Relaxed structures: amorphous Hf42La30Al28 oxide

A learned potential made each cell by melting and quenching, and DFT then relaxed it at 0 K.

A cell of the glass, with its volume free (Al11Hf16La11O65), relaxed in r2SCAN+rVV10:
103
Lattice="11.2026 0 0 0 11.2026 0 0 0 11.2026" pbc="T T T"
Hf 4.898 7.636 0.002
Al 3.346 5.03 0.285
O 7.8 5.351 0.272
O 6.372 8.922 0.294
Al 2.022 0.648 0.673
O 5.795 1.136 0.778
O 10.441 6.483 0.835
La 1.252 8.556 0.779
Hf 0.492 4.879 0.933
O 5.216 6.141 1.182
O 2.032 6.167 1.211
Al 7.887 9.35 1.206
O 3.619 8.409 1.266
O 0.827 10.885 1.517
Hf 4.73 2.763 1.635
O 9.628 9.243 1.57
O 2.919 1.507 1.937
O 3.523 4.274 1.966
La 4.598 10.517 2.041
O 0.271 3.387 2.116
Hf 7.017 5.529 2.062
O 7.696 7.656 2.075
O 9.6 1.099 2.233
O 6.435 3.607 2.296
Hf 9.733 7.196 2.649
O 7.085 10.191 2.639
O 0.413 8.202 2.992
Al 10.633 2.267 3.08
O 8.66 5.457 3.145
La 3.694 6.425 3.117
O 5.144 1.511 3.331
La 7.516 1.678 3.303
La 10.611 10.297 3.467
Al 2.314 1.315 3.647
O 4.814 8.808 3.736
O 10.932 6.002 3.853
O 6.194 6.508 3.901
Hf 6.794 8.502 3.851
O 0.595 1.263 3.976
O 3.2 11.062 4.129
O 9.033 8.385 4.293
O 9.604 2.764 4.409
Al 0.579 7.293 4.75
O 2.926 2.347 4.933
O 4.354 5.028 4.921
O 2.292 6.921 4.862
Hf 4.669 1.237 5.334
La 9.307 4.979 5.404
O 0.739 9.024 5.395
O 6.726 1.358 5.474
La 3.103 9.14 5.501
O 6.954 9.375 5.676
O 7.037 4.157 5.822
O 9.927 10.761 5.844
Hf 5.928 5.786 5.876
La 2.76 4.3 6.236
O 7.806 6.765 6.182
O 10.807 6.745 6.297
La 10.706 1.684 6.372
Hf 8.726 8.514 6.368
O 4.997 7.588 6.544
O 4.606 10.831 6.572
Al 6.883 2.634 6.721
Al 0.084 9.974 6.697
O 4.937 2.617 6.807
O 8.697 2.581 7.063
O 1.212 11.171 7.213
Hf 5.751 9.344 7.432
O 0.346 4.283 7.594
O 4.781 5.154 7.699
Al 0.397 6.1 7.744
O 2.141 6.34 7.658
O 10.287 8.986 7.709
O 7.693 9.06 8.025
O 3.511 8.972 8.091
Hf 3.909 6.955 8.296
O 2.704 2.991 8.372
O 6.747 2.638 8.638
O 8.628 5.035 8.667
O 10.558 1.957 8.824
Hf 4.685 3.256 8.865
La 2.979 11.153 8.882
Hf 8.85 3.095 9.015
O 10.964 6.811 9.24
O 5.68 7.866 9.23
O 6.007 10.439 9.172
Hf 0.933 3.169 9.378
Al 10.301 8.463 9.354
O 4.665 1.405 9.517
Al 7.211 9.072 9.794
O 8.723 7.971 10.092
Hf 6.574 0.904 10.184
O 3.612 6.361 10.213
O 0.053 9.589 10.238
Hf 9.211 5.965 10.297
O 1.298 1.468 10.515
O 8.33 1.896 10.54
O 10.497 4.184 10.457
O 1.872 4.25 10.784
O 8.033 10.484 10.816
O 4.566 3.76 10.866
La 10.161 0.369 11.124
O 3.089 10.651 11.184

A cell of the glass, with its volume free (Al10Hf16La12O65), relaxed in r2SCAN+rVV10:
103
Lattice="11.1403 0 0 0 11.1403 0 0 0 11.1403" pbc="T T T"
O 8.912 0.309 0.27
Hf 4.625 4.966 0.344
Hf 11.101 10.938 0.293
O 0.111 7.053 0.729
Al 5.37 1.762 0.784
O 8.884 3.241 0.817
O 7.578 9.012 0.762
Al 7.884 1.742 0.954
O 11.038 1.763 0.958
La 2.39 2.055 0.963
O 8.712 6.276 1.179
O 6.554 0.291 1.523
O 1.675 10.662 1.481
O 0.137 4.326 1.584
Hf 7.451 4.749 1.646
O 10.239 9.665 1.651
O 6.525 2.882 1.802
O 3.126 4.611 1.842
O 5.697 5.71 1.877
La 4.045 10.107 1.887
Hf 8.321 10.368 2.006
O 4.25 1.459 2.212
Hf 10.397 6.055 2.255
O 8.649 1.324 2.662
Hf 10.244 2.662 2.736
O 1.291 2.652 2.927
Al 1.699 4.438 2.899
O 8.994 4.453 3.074
O 3.216 8.394 3.183
O 1.129 6.107 3.356
La 0.921 8.816 3.382
La 4.206 6.166 3.642
O 9.881 7.34 3.747
La 5.847 1.786 3.854
O 5.285 10.548 3.862
O 6.2 7.749 4.025
O 8.553 9.896 3.994
O 10.747 1.271 4.215
O 5.575 4.235 4.335
O 10.779 3.853 4.547
O 2.306 4.103 4.658
Hf 8.186 7.839 4.742
Al 9.774 11.032 4.749
Al 5.411 9.113 4.793
Al 9.156 4.532 4.934
Hf 1.322 2.293 4.95
O 7.912 5.837 5.029
O 2.768 0.967 5.171
O 11.045 9.928 5.151
O 8.027 3.225 5.468
La 0.947 5.649 5.835
O 4.052 9.212 5.928
Hf 6.555 4.557 5.998
O 3.36 6.521 5.955
O 6.697 9.138 6.091
O 8.947 0.353 6.237
O 5.656 0.885 6.157
O 1.24 7.936 6.182
Hf 3.818 0.05 6.551
O 8.88 7.811 6.634
O 9.833 4.993 6.7
Al 2.873 8.199 6.809
O 0.617 2.434 6.85
O 4.837 3.777 6.875
O 5.949 6.295 7.042
Hf 7.193 10.991 7.016
La 10.901 9.254 7.431
La 9.252 2.563 7.459
Hf 3.941 5.403 7.528
O 2.451 9.914 7.724
Hf 7.037 7.901 7.752
O 2.149 4.541 7.99
O 3.192 1.458 8.076
O 7.291 4.022 8.052
Al 9.647 5.927 8.185
O 7.497 1.233 8.337
O 3.202 7.314 8.396
O 5.056 10.807 8.358
O 7.908 9.624 8.452
Hf 1.519 2.526 8.633
O 10.879 7.134 8.564
La 5.485 2.412 8.772
O 8.088 6.503 8.899
Al 6.805 5.256 9.218
O 10.687 2.148 9.275
O 4.984 5.148 9.29
O 5.852 8.001 9.383
Hf 3.213 10.808 9.487
O 10.116 4.864 9.55
Al 4.186 7.738 9.826
O 10.845 9.695 9.904
O 1.63 0.802 10.063
La 1.341 6.12 10.054
La 6.672 10.523 10.281
O 1.438 3.675 10.383
O 3.605 9.194 10.572
O 6.72 1.783 10.696
Hf 10.555 3.396 10.822
La 9.354 7.987 10.782
O 4.389 0.52 10.916
O 6.767 4.805 10.895
O 4.376 3.045 11.013
O 3.526 6.547 10.954

A cell of the glass, with its volume free (Al11Hf16La11O65), relaxed in r2SCAN+rVV10:
103
Lattice="11.1606 0 0 0 11.1606 0 0 0 11.1606" pbc="T T T"
Al 1.948 0.707 0.146
Hf 4.401 2.662 0.069
O 8.49 6.589 0.09
O 4.31 7.64 0.353
O 5.125 10.344 0.373
O 8.376 2.484 0.487
O 9.373 10.986 0.669
O 5.482 4.339 0.773
O 2.179 10.24 0.832
O 10.672 8.104 1.051
La 7.021 0.325 1.232
O 0.478 1.058 1.179
O 2.808 1.996 1.269
O 7.503 9.012 1.346
Al 1.077 7.232 1.618
Hf 3.789 9.259 1.591
O 1.564 5.415 1.816
Hf 9.39 6.47 1.855
O 5.211 2.155 1.997
O 9.752 4.555 1.971
Al 8.726 3.161 2.072
La 0.108 10.372 2.343
Al 5.803 3.797 2.411
O 2.339 8.103 2.504
La 0.658 3.098 2.579
O 9.609 1.893 2.902
O 4.038 10.792 2.869
O 7.771 6.604 2.975
O 7.348 3.34 3.12
O 11.041 6.902 3.086
Hf 3.547 1.554 3.185
Hf 7.231 8.585 3.185
O 5.204 8.336 3.256
O 1.63 0.961 3.587
O 5.305 4.995 3.553
O 7.11 10.601 3.609
O 2.828 3.507 3.801
La 3.35 6.139 3.76
O 9.053 8.496 4.385
O 4.914 1.362 4.731
O 10.582 10.928 4.692
La 8.273 1.24 4.783
La 4.808 10.052 4.934
O 0.5 2.967 4.956
La 7.218 5.006 5
O 9.636 5.207 4.954
Hf 10.652 6.938 5.03
O 1.495 6.702 5.257
Al 2.236 3.579 5.502
Al 9.664 9.684 5.545
O 2.538 10.472 5.484
Hf 1.04 0.796 5.578
O 8.551 3.046 6.083
O 3.34 4.998 6.052
O 2.696 2.009 6.23
Hf 10.367 3.835 6.399
O 10.683 8.559 6.376
O 5.928 3.586 6.475
O 5.947 6.327 6.545
O 3.907 8.329 6.605
O 6.463 9.186 6.633
O 8.727 10.697 6.575
Hf 4.815 1.862 6.671
O 10.856 5.999 6.939
O 1.276 4.102 6.972
O 6.633 0.999 7.108
O 10.994 1.802 7.14
Hf 1.822 6.058 7.18
Al 5.502 7.867 7.274
Hf 2.685 9.774 7.395
O 1 10.873 7.423
Al 7.24 10.518 7.491
O 4.233 0.038 7.59
Hf 4.935 4.918 7.699
O 1.556 8.046 8.139
Al 10.972 8.521 8.113
O 4.183 3.034 8.232
O 9.467 4.267 8.294
Al 10.769 0.435 8.41
La 1.921 2.586 8.649
La 7.631 2.789 8.605
Al 10.305 5.745 8.629
O 3.323 5.954 8.576
O 10.33 9.932 8.901
O 9.917 7.386 8.965
O 5.319 7.498 8.992
O 6.295 4.708 9.139
O 0.77 5.344 9.144
O 9.363 1.287 9.218
O 6.876 10.288 9.201
O 3.413 9.561 9.361
Hf 4.964 10.978 9.649
Hf 3.274 7.628 9.795
O 0.697 0.92 9.864
O 3.326 1.111 10.165
O 5.891 1.577 10.322
O 3.038 3.962 10.498
La 9.01 8.939 10.571
La 6.252 6.287 10.879
Hf 10.129 1.59 11.047
Hf 1.446 4.947 10.984
O 1.733 7.047 11.027
O 0.186 3.397 11.146

A cell of the glass, with its volume free (Al11Hf15La11O63), relaxed in r2SCAN+rVV10:
100
Lattice="11.0721 0 0 0 11.0721 0 0 0 11.0721" pbc="T T T"
O 7.284 10.143 0.137
Hf 1.117 9.32 0.304
O 6.056 5.047 0.419
O 0.715 7.405 0.559
Al 5.962 3.268 0.724
Hf 2.253 3.906 0.823
Hf 4.583 6.477 0.842
O 8.597 4.021 0.902
O 4.209 3.16 1.02
O 6.139 7.806 1.008
O 8.586 1.114 1.097
Al 9.564 2.564 1.079
O 8.66 6.759 1.13
O 5.073 0.19 1.663
O 0.063 9.955 1.831
Hf 7.11 0.161 1.9
Al 7.54 7.787 2.012
O 6.582 2.599 2.23
O 1.274 5.155 2.212
O 2.069 2.708 2.52
La 10.74 7.037 2.504
O 7.994 9.381 2.586
O 2.687 9.558 2.628
O 10.334 2.66 2.653
O 4.003 6.583 2.67
Al 4.272 10.3 2.921
La 0.817 0.703 3.043
La 7.968 4.404 3.333
La 4.49 2.578 3.398
O 7.151 7.003 3.541
O 5.4 9.106 3.599
Hf 0.62 3.934 3.657
O 10.107 5.199 3.812
O 7.251 0.323 3.938
O 5.709 4.847 4.025
O 3.796 0.512 4.064
Hf 5.202 6.83 4.243
Al 2.175 9.015 4.193
O 0.653 8.123 4.45
Hf 7.232 9.355 4.541
O 0.903 2.211 4.875
O 9.911 0.473 5.095
O 6.8 2.754 5.131
O 3.389 8.11 5.114
O 1.46 10.407 5.069
O 1.713 4.716 5.227
O 9.032 8.59 5.257
Hf 8.057 1.28 5.615
Hf 10.662 9.711 5.676
O 3.996 3.168 5.808
O 6.228 8.026 5.886
O 9.352 2.879 6.142
Hf 5.801 4.275 6.083
O 4.708 5.984 6.127
O 7.523 10.516 6.249
La 1.408 6.727 6.305
La 3.228 0.732 6.403
Al 4.567 8.501 6.399
O 4.901 10.211 6.501
Hf 11.06 1.844 6.606
Al 2.527 3.857 6.564
O 7.658 5.191 6.588
O 10.474 5.766 7.063
O 1.821 2.419 7.309
La 8.381 7.452 7.339
O 11.036 8.562 7.291
O 10.965 11.057 7.4
Hf 9.209 4.33 7.659
O 2.392 5.136 7.826
Hf 6.246 10.812 7.829
O 7.603 1.419 7.864
O 3.839 7.983 7.863
O 5.538 3.943 8.052
O 5.082 1.354 8.232
O 2.469 10.412 8.204
O 10.643 2.968 8.364
Al 0.806 9.757 8.42
La 4.441 5.889 8.714
O 7.561 9.414 8.692
Al 6.502 2.628 8.775
O 7.879 3.87 9.192
O 9.389 5.982 9.276
O 1.666 8.328 9.339
Al 3.344 9.098 9.275
O 5.033 9.987 9.317
O 6.836 6.845 9.447
La 0.665 6.229 9.603
Al 0.512 2.779 9.854
O 10.947 10.05 9.941
La 9.009 0.203 9.997
Hf 6.297 8.684 10.22
La 4.009 0.99 10.442
O 4.319 7.804 10.377
O 6.227 2.173 10.468
O 2.12 2.36 10.452
Hf 8.012 5.448 10.615
O 10.485 1.862 10.828
O 0.544 4.298 10.761
O 3.161 5.449 10.883
O 2.872 10.092 10.868

A cell of the glass, with its volume free (Al10Hf16La12O65), relaxed in r2SCAN+rVV10:
103
Lattice="11.3803 0 0 0 11.3803 0 0 0 11.3803" pbc="T T T"
O 0.344 0.906 0.101
O 0.981 3.951 0.288
O 9.927 7.756 0.348
O 4.152 9.73 0.292
O 7.203 8.589 0.369
Hf 7.403 1.983 0.452
La 10.405 5.363 0.569
O 3.517 2.571 0.72
O 9.13 10.246 1.034
O 6.555 0.182 1.081
O 6.04 3.555 1.105
La 2.645 0.171 1.296
La 4.927 7.925 1.493
O 0.78 10.052 1.619
Al 1.361 3.68 1.942
Hf 8.695 8.323 1.906
O 8.656 6.237 2.008
O 8.622 2.002 2.101
La 10.555 0.525 2.169
O 1.4 1.996 2.441
Hf 4.487 3.209 2.53
O 4.422 1.149 2.602
O 2.73 4.472 2.625
O 11.274 4.479 2.584
Al 5.653 11.331 2.588
O 4.974 5.564 2.801
O 2.887 7.445 2.846
O 4.904 9.809 3.042
O 6.947 8.118 3.084
O 10 9.024 3.401
Al 3.353 5.884 3.483
La 7.13 5.562 3.577
O 6.247 3.066 3.657
La 1.265 8.914 3.718
O 2.027 11.137 3.838
O 6.81 0.031 3.932
Hf 7.789 1.872 4.004
O 9.528 0.459 4.325
Hf 2.004 1.635 4.389
O 3.594 2.845 4.444
O 8.707 3.885 4.413
Hf 10.678 4.29 4.509
O 0.134 2.471 4.674
Hf 6.098 9.402 4.687
Hf 9.536 10.042 5.095
O 3.334 5.752 5.249
O 11.284 6.016 5.199
O 7.937 8.798 5.419
O 5.163 7.945 5.59
O 0.039 10.089 5.754
O 7.746 5.916 5.889
O 8.088 1.948 5.959
O 2.135 8.53 5.997
O 1.963 1.832 6.404
La 4.009 3.752 6.604
O 10.235 3.919 6.59
Hf 8.073 3.996 6.636
Hf 3.569 7.239 6.61
Al 7.861 7.487 6.605
O 5.942 10.392 6.563
La 10.416 1.518 6.721
O 6.19 3.459 6.906
Al 1.195 9.581 7.045
O 9.154 10.768 7.051
La 10.986 6.01 7.449
O 9.408 7.815 7.434
La 6.607 1.123 7.84
O 4.454 5.841 7.841
O 1.879 6.654 7.871
Al 5.797 9.251 7.894
O 2.423 10.521 7.914
O 6.89 7.902 8.005
O 4.301 1.758 8.089
Al 9.704 9.46 8.058
Hf 2.337 1.096 8.162
O 8.492 2.555 8.247
O 4.21 8.546 8.31
O 8.577 5.214 8.436
O 0.035 9.272 8.361
O 0.348 1.24 8.662
O 2.313 2.901 9.337
Al 8.856 3.756 9.394
O 5.958 10.274 9.396
Al 4.736 5.909 9.55
O 8.901 9.541 9.63
Hf 1.853 7.106 9.758
Hf 3.715 9.949 9.77
O 4.994 4.2 9.931
La 8.199 7.228 9.883
O 10.461 3.729 9.963
O 0.043 6.455 10.009
O 3.158 0.471 10.167
Hf 4.162 2.386 10.248
O 6.053 1.75 10.253
Hf 0.573 2.501 10.32
O 1.97 9.008 10.269
O 6.183 6.247 10.635
O 3.504 6.522 10.629
O 8.514 0.846 10.684
O 7.966 3.955 10.897
La 11.125 9.741 10.919
Hf 7.553 10.451 10.979
Al 6.299 4.544 11.085

A cell of the glass, with its volume free (Al11Hf16La11O65), relaxed in r2SCAN+rVV10:
103
Lattice="11.1787 0 0 0 11.1787 0 0 0 11.1787" pbc="T T T"
Hf 3.274 3.791 0.19
O 5.57 7.256 0.229
Hf 10.414 2.498 0.508
O 6.18 1.273 0.778
Hf 9.341 5.789 0.838
O 3.04 8.416 0.848
O 0.365 8.92 0.758
Hf 1.842 10.295 0.909
O 3.86 10.933 1.01
O 0.798 0.845 1.106
Hf 1.362 7.045 1.229
Hf 5.073 8.948 1.341
O 2.603 5.351 1.375
O 9.181 1.144 1.493
Al 7.536 0.517 1.561
Al 4.67 1.201 1.619
La 6.023 5.391 1.582
O 3.846 2.737 1.846
O 9.254 3.809 1.836
O 11.003 6.074 2.015
O 6.722 10.094 2.079
O 8.102 6.34 2.288
O 0.098 2.629 2.646
O 4.988 7.226 2.627
Al 0.716 0.901 2.981
O 1.691 10.486 2.952
O 1.859 7.537 3.243
O 7.43 1.069 3.333
Hf 9.196 2.356 3.333
O 4.827 0.66 3.373
La 2.065 3.901 3.421
Al 3.582 7.78 3.442
O 4.164 9.429 3.381
O 4.543 4.739 3.72
Al 6.345 10.829 3.65
Al 3.214 10.914 3.806
O 2.254 1.418 3.988
La 9.524 5.796 4.022
O 10.428 0.654 4.08
O 7.681 3.648 4.153
La 5.527 2.781 4.472
O 0.774 5.27 4.985
Al 4.895 5.906 4.989
O 9.975 3.396 5.084
O 3.502 7.045 5.09
O 6.613 10.04 5.126
Hf 1.287 7.173 5.221
O 10.557 7.603 5.172
O 6.06 7.146 5.454
O 3.308 10.691 5.564
Al 10.59 0.215 5.819
O 2.258 3.351 5.811
Hf 2.396 1.321 6.132
O 8.511 5.586 6.051
O 7.111 1.921 6.169
O 5.431 4.793 6.247
Hf 8.25 3.576 6.26
O 0.341 1.641 6.36
La 4.717 8.93 6.381
O 0.619 10.272 6.404
O 4.453 1.83 6.538
Hf 0.332 3.707 6.546
Al 7.638 9.982 6.542
O 9.088 10.954 6.687
Hf 6.908 6.304 7.104
O 1.59 7.879 7.061
Al 5.953 1.147 7.19
O 7.778 8.367 7.234
La 10.119 7.56 7.499
O 6.291 10.637 7.592
O 0.142 5.44 7.73
O 9.558 3.293 7.759
O 2.335 0.578 8.007
O 7.08 4.254 7.958
Hf 1.574 9.737 8.071
O 1.235 3.131 8.351
La 4.763 3.728 8.405
O 5.519 6.942 8.415
O 3.547 9.19 8.452
O 8.48 6.301 8.597
O 6.017 1.742 8.822
La 8.679 0.763 9.137
O 11.098 9.107 9.064
Hf 8.503 4.324 9.402
Hf 0.891 4.874 9.498
O 2.932 4.911 9.469
Hf 1.512 1.576 9.647
La 4.549 11.174 9.698
La 3.727 7.164 9.865
O 10.743 1.31 9.981
La 7.344 7.963 10.011
O 1.919 10.708 10.107
O 3.441 2.105 10.175
O 1.255 6.655 10.432
O 8.843 10.024 10.41
O 8.589 2.616 10.455
O 10.284 4.581 10.518
Al 10.304 9.029 10.663
O 5.712 9.582 10.69
O 5.027 4.447 10.814
O 7.67 5.37 10.928
O 9.517 7.482 10.948
O 1.209 3.274 10.996
